Relaxed crystal structures

La3GaTe2 (Fddd), relaxed in r2SCAN+rVV10:
{"group": "Fddd", "origin": 2, "cell": {"a": 9.148, "b": 12.857, "c": 27.075}, "sites": [["La", "16e", 0.3573, 0.125, 0.125], ["La", "32h", 0.1168, 0.3672, 0.2113], ["Ga", "16g", 0.125, 0.125, 0.0412], ["Te", "16g", 0.125, 0.125, 0.3777], ["Te", "16g", 0.125, 0.125, 0.5443]]}

LaGaSb2 (Cmcm), relaxed in r2SCAN+rVV10:
{"group": "Cmcm", "cell": {"a": 4.284, "b": 23.3, "c": 4.495}, "sites": [["La", "4c", 0, 0.8615, 0.25], ["Ga", "4c", 0, 0.0219, 0.25], ["Sb", "4c", 0, 0.5944, 0.25], ["Sb", "4c", 0, 0.2485, 0.25]]}

La6Co11Ga3 (I-42m), relaxed in r2SCAN+rVV10:
{"group": "I-42m", "cell": {"a": 8.019, "c": 23.214}, "sites": [["La", "8h", 0, 0.5, 0.8559], ["La", "8i", 0.1803, 0.1803, 0.939], ["La", "8i", 0.1586, 0.1586, 0.5672], ["Co", "4e", 0, 0, 0.2491], ["Co", "16j", 0.0649, 0.7108, 0.7517], ["Co", "8i", 0.1829, 0.1829, 0.8063], ["Co", "8i", 0.1752, 0.1752, 0.6966], ["Co", "8i", 0.387, 0.387, 0.8352], ["Ga", "8i", 0.3828, 0.3828, 0.6548], ["Ga", "4c", 0, 0.5, 0]]}

BaLa2Ga5 (R-3m), relaxed in r2SCAN+rVV10:
{"group": "R-3m", "cell": {"a": 4.305, "c": 80.901}, "sites": [["Ba", "6c", 0, 0, 0.1401], ["La", "6c", 0, 0, 0.0275], ["La", "6c", 0, 0, 0.0826], ["Ga", "6c", 0, 0, 0.3333], ["Ga", "6c", 0, 0, 0.3881], ["Ga", "6c", 0, 0, 0.2783], ["Ga", "6c", 0, 0, 0.443], ["Ga", "6c", 0, 0, 0.224]]}

Ba3La5Ga12 (P-6m2), relaxed in r2SCAN+rVV10:
{"group": "P-6m2", "cell": {"a": 4.302, "c": 35.263}, "sites": [["La", "1a", 0, 0, 0], ["La", "2g", 0, 0, 0.1262], ["La", "2g", 0, 0, 0.2528], ["Ba", "2g", 0, 0, 0.3853], ["Ba", "1d", "1/3", "2/3", 0.5], ["Ga", "2h", "1/3", "2/3", 0.0632], ["Ga", "2i", "2/3", "1/3", 0.0632], ["Ga", "2h", "1/3", "2/3", 0.1896], ["Ga", "2i", "2/3", "1/3", 0.1889], ["Ga", "2h", "1/3", "2/3", 0.3127], ["Ga", "2i", "2/3", "1/3", 0.3158]]}

Ba3La5Ga12 (P-6m2), relaxed in r2SCAN+rVV10:
{"group": "P-6m2", "cell": {"a": 4.31, "c": 34.836}, "sites": [["La", "1a", 0, 0, 0], ["La", "2g", 0, 0, 0.1275], ["La", "2g", 0, 0, 0.2554], ["Ba", "2g", 0, 0, 0.3886], ["Ba", "1d", "1/3", "2/3", 0.5], ["Ga", "2h", "1/3", "2/3", 0.0639], ["Ga", "2i", "2/3", "1/3", 0.0639], ["Ga", "2h", "1/3", "2/3", 0.1916], ["Ga", "2i", "2/3", "1/3", 0.1912], ["Ga", "2h", "1/3", "2/3", 0.3168], ["Ga", "2i", "2/3", "1/3", 0.3188]]}

SrLa2Ga5 (R-3m), relaxed in r2SCAN+rVV10:
{"group": "R-3m", "cell": {"a": 4.293, "c": 78.499}, "sites": [["Sr", "6c", 0, 0, 0.1423], ["La", "6c", 0, 0, 0.0284], ["La", "6c", 0, 0, 0.0852], ["Ga", "6c", 0, 0, 0.3334], ["Ga", "6c", 0, 0, 0.3902], ["Ga", "6c", 0, 0, 0.2768], ["Ga", "6c", 0, 0, 0.4457], ["Ga", "6c", 0, 0, 0.22]]}

LaPtGa (Pnma), relaxed in r2SCAN+rVV10:
{"group": "Pnma", "cell": {"a": 7.233, "b": 4.523, "c": 7.81}, "sites": [["La", "4c", 0.0237, 0.25, 0.6943], ["Pt", "4c", 0.2848, 0.25, 0.3999], ["Ga", "4c", 0.1621, 0.25, 0.0745]]}

BaLa2Pt2Ga3 (R-3m), relaxed in r2SCAN+rVV10:
{"group": "R-3m", "cell": {"a": 4.434, "c": 74.391}, "sites": [["Ba", "6c", 0, 0, 0.1371], ["La", "6c", 0, 0, 0.0293], ["La", "6c", 0, 0, 0.0818], ["Ga", "6c", 0, 0, 0.3297], ["Pt", "6c", 0, 0, 0.3896], ["Ga", "6c", 0, 0, 0.2792], ["Ga", "6c", 0, 0, 0.4414], ["Pt", "6c", 0, 0, 0.2252]]}

BaLa2Ga3Al2 (R-3m), relaxed in r2SCAN+rVV10:
{"group": "R-3m", "cell": {"a": 4.371, "c": 81.23}, "sites": [["Ba", "6c", 0, 0, 0.1401], ["La", "6c", 0, 0, 0.027], ["La", "6c", 0, 0, 0.0814], ["Ga", "6c", 0, 0, 0.3333], ["Ga", "6c", 0, 0, 0.3874], ["Ga", "6c", 0, 0, 0.2791], ["Al", "6c", 0, 0, 0.4421], ["Al", "6c", 0, 0, 0.2246]]}

Ba3La5Ga12 (R-3m), relaxed in r2SCAN+rVV10:
{"group": "R-3m", "cell": {"a": 4.305, "c": 105.676}, "sites": [["La", "3a", 0, 0, 0], ["La", "6c", 0, 0, 0.0421], ["La", "6c", 0, 0, 0.0843], ["Ba", "6c", 0, 0, 0.1285], ["Ba", "3b", 0, 0, 0.5], ["Ga", "6c", 0, 0, 0.3544], ["Ga", "6c", 0, 0, 0.3123], ["Ga", "6c", 0, 0, 0.3967], ["Ga", "6c", 0, 0, 0.2706], ["Ga", "6c", 0, 0, 0.4374], ["Ga", "6c", 0, 0, 0.2279]]}

Ba2La5MgGa12 (R-3m), relaxed in r2SCAN+rVV10:
{"group": "R-3m", "cell": {"a": 4.297, "c": 99.617}, "sites": [["La", "3a", 0, 0, 0], ["La", "6c", 0, 0, 0.0447], ["La", "6c", 0, 0, 0.0896], ["Ba", "6c", 0, 0, 0.1366], ["Mg", "3b", 0, 0, 0.5], ["Ga", "6c", 0, 0, 0.3557], ["Ga", "6c", 0, 0, 0.311], ["Ga", "6c", 0, 0, 0.4001], ["Ga", "6c", 0, 0, 0.2661], ["Ga", "6c", 0, 0, 0.4452], ["Ga", "6c", 0, 0, 0.2228]]}

LaGaSi (I41md), relaxed in r2SCAN+rVV10:
{"group": "I4_1md", "cell": {"a": 4.315, "c": 14.319}, "sites": [["La", "4a", 0, 0, 0], ["Ga", "4a", 0, 0, 0.4169], ["Si", "4a", 0, 0, 0.5842]]}

Ba2CaLa5Ga12 (R-3m), relaxed in r2SCAN+rVV10:
{"group": "R-3m", "cell": {"a": 4.294, "c": 103.737}, "sites": [["La", "3a", 0, 0, 0], ["La", "6c", 0, 0, 0.0429], ["La", "6c", 0, 0, 0.086], ["Ba", "6c", 0, 0, 0.131], ["Ca", "3b", 0, 0, 0.5], ["Ga", "6c", 0, 0, 0.3548], ["Ga", "6c", 0, 0, 0.3119], ["Ga", "6c", 0, 0, 0.3979], ["Ga", "6c", 0, 0, 0.2692], ["Ga", "6c", 0, 0, 0.4398], ["Ga", "6c", 0, 0, 0.226]]}

BaLa2Ga2Si3 (R-3m), relaxed in r2SCAN+rVV10:
{"group": "R-3m", "cell": {"a": 4.187, "c": 80.479}, "sites": [["Ba", "6c", 0, 0, 0.1392], ["La", "6c", 0, 0, 0.0281], ["La", "6c", 0, 0, 0.0836], ["Ga", "6c", 0, 0, 0.3337], ["Ga", "6c", 0, 0, 0.3867], ["Si", "6c", 0, 0, 0.2764], ["Si", "6c", 0, 0, 0.4429], ["Si", "6c", 0, 0, 0.2219]]}

Ba2SrLa5Ga12 (R-3m), relaxed in r2SCAN+rVV10:
{"group": "R-3m", "cell": {"a": 4.302, "c": 104.897}, "sites": [["La", "3a", 0, 0, 0], ["La", "6c", 0, 0, 0.0424], ["La", "6c", 0, 0, 0.0849], ["Ba", "6c", 0, 0, 0.1293], ["Sr", "3b", 0, 0, 0.5], ["Ga", "6c", 0, 0, 0.3545], ["Ga", "6c", 0, 0, 0.3121], ["Ga", "6c", 0, 0, 0.3971], ["Ga", "6c", 0, 0, 0.27], ["Ga", "6c", 0, 0, 0.4385], ["Ga", "6c", 0, 0, 0.2272]]}

Ba2SrLa5Ir2Ga10 (R-3m), relaxed in r2SCAN+rVV10:
{"group": "R-3m", "cell": {"a": 4.307, "c": 103.873}, "sites": [["La", "3a", 0, 0, 0], ["La", "6c", 0, 0, 0.0441], ["La", "6c", 0, 0, 0.083], ["Ba", "6c", 0, 0, 0.1285], ["Sr", "3b", 0, 0, 0.5], ["Ga", "6c", 0, 0, 0.3534], ["Ga", "6c", 0, 0, 0.3112], ["Ir", "6c", 0, 0, 0.3964], ["Ga", "6c", 0, 0, 0.2698], ["Ga", "6c", 0, 0, 0.4396], ["Ga", "6c", 0, 0, 0.2297]]}

Ba2SrLa5Ga12 (Pmm2), relaxed in r2SCAN+rVV10:
{"group": "Pmm2", "cell": {"a": 4.506, "b": 4.296, "c": 27.917}, "sites": [["Ba", "1a", 0, 0, 0], ["Ga", "1d", 0.5, 0.5, 0.048], ["Ga", "1c", 0.5, 0, 0.0939], ["La", "1b", 0, 0.5, 0.1397], ["Ga", "1c", 0.5, 0, 0.1824], ["Ga", "1d", 0.5, 0.5, 0.2274], ["La", "1a", 0, 0, 0.2703], ["Ga", "1d", 0.5, 0.5, 0.3158], ["Ga", "1c", 0.5, 0, 0.3618], ["Ba", "1b", 0, 0.5, 0.4098], ["Sr", "1c", 0.5, 0, 0.513], ["Ga", "1b", 0, 0.5, 0.5489], ["Ga", "1a", 0, 0, 0.5976], ["La", "1d", 0.5, 0.5, 0.6413], ["Ga", "1a", 0, 0, 0.6862], ["Ga", "1b", 0, 0.5, 0.7303], ["La", "1c", 0.5, 0, 0.7761], ["Ga", "1b", 0, 0.5, 0.8188], ["Ga", "1a", 0, 0, 0.8695], ["La", "1d", 0.5, 0.5, 0.8975]]}

Ba2SrLa5Ga12 (Pmm2), relaxed in r2SCAN+rVV10:
{"group": "Pmm2", "cell": {"a": 4.537, "b": 4.297, "c": 27.607}, "sites": [["Ba", "1a", 0, 0, 0], ["Ga", "1d", 0.5, 0.5, 0.0467], ["Ga", "1c", 0.5, 0, 0.0936], ["La", "1b", 0, 0.5, 0.1387], ["Ga", "1c", 0.5, 0, 0.1828], ["Ga", "1d", 0.5, 0.5, 0.2278], ["Sr", "1a", 0, 0, 0.2733], ["Ga", "1d", 0.5, 0.5, 0.3185], ["Ga", "1c", 0.5, 0, 0.3691], ["La", "1b", 0, 0.5, 0.4008], ["La", "1c", 0.5, 0, 0.4896], ["Ga", "1b", 0, 0.5, 0.522], ["Ga", "1a", 0, 0, 0.5722], ["La", "1d", 0.5, 0.5, 0.6159], ["Ga", "1a", 0, 0, 0.6616], ["Ga", "1b", 0, 0.5, 0.7064], ["La", "1c", 0.5, 0, 0.7506], ["Ga", "1b", 0, 0.5, 0.7959], ["Ga", "1a", 0, 0, 0.8429], ["Ba", "1d", 0.5, 0.5, 0.8899]]}
